Relaxed structures: Fm-3m TaC(100) on F-43m SiC(110)

4 cells of TaC(100) on 3 of SiC(110), with [001] along [001]; the film is strained by +3.6% and −2.4% in the plane and +0.1% along its normal. The learned potential PET-MAD placed the film on the substrate, for up to three pairs of terminations. DFT then relaxed up to 6 Å on each side of the interface, with the rest of the substrate held and the rest of the film rigid, and the same atoms of each slab alone.

The strained slab of Fm-3m TaC(100) alone (24 C and 24 Ta atoms), relaxed in r2SCAN+rVV10:
48
Lattice="0 4.3503 0 -9.2285 0 0 0 0 25.6" pbc="T T F"
C -6.922 0.605 7.178
C -2.308 0.605 7.178
C -4.616 2.78 7.178
C -0.001 2.78 7.178
Ta -4.615 0.605 7.361
Ta -0.002 0.605 7.362
Ta -6.923 2.78 7.362
Ta -2.307 2.78 7.362
C -4.614 0.605 9.432
C 0 0.605 9.432
C -6.923 2.781 9.432
C -2.309 2.781 9.432
Ta -6.92 0.605 9.489
Ta -2.309 0.605 9.489
Ta -4.617 2.781 9.489
Ta -0.001 2.781 9.489
Ta -4.617 0.605 11.645
Ta -0.004 0.605 11.645
Ta -6.921 2.78 11.645
Ta -2.305 2.78 11.645
C -6.922 0.605 11.698
C -2.308 0.605 11.698
C -4.615 2.78 11.698
C -0.001 2.78 11.698
Ta -6.923 0.605 13.909
C -4.615 0.605 13.909
Ta -2.308 0.605 13.909
C -0.001 0.605 13.909
C -6.923 2.78 13.909
Ta -4.615 2.78 13.909
C -2.308 2.78 13.909
Ta -0.001 2.78 13.909
Ta -4.614 0.604 16.079
Ta 0 0.604 16.079
Ta -6.921 2.779 16.079
Ta -2.307 2.779 16.079
C -6.923 0.603 16.152
C -2.309 0.603 16.152
C -4.616 2.779 16.152
C -0.002 2.779 16.152
Ta -6.918 0.606 18.206
Ta -2.304 0.606 18.206
Ta -9.225 2.781 18.206
Ta -4.611 2.781 18.206
C -9.226 0.604 18.429
C -4.612 0.604 18.429
C -6.919 2.779 18.429
C -2.304 2.779 18.429
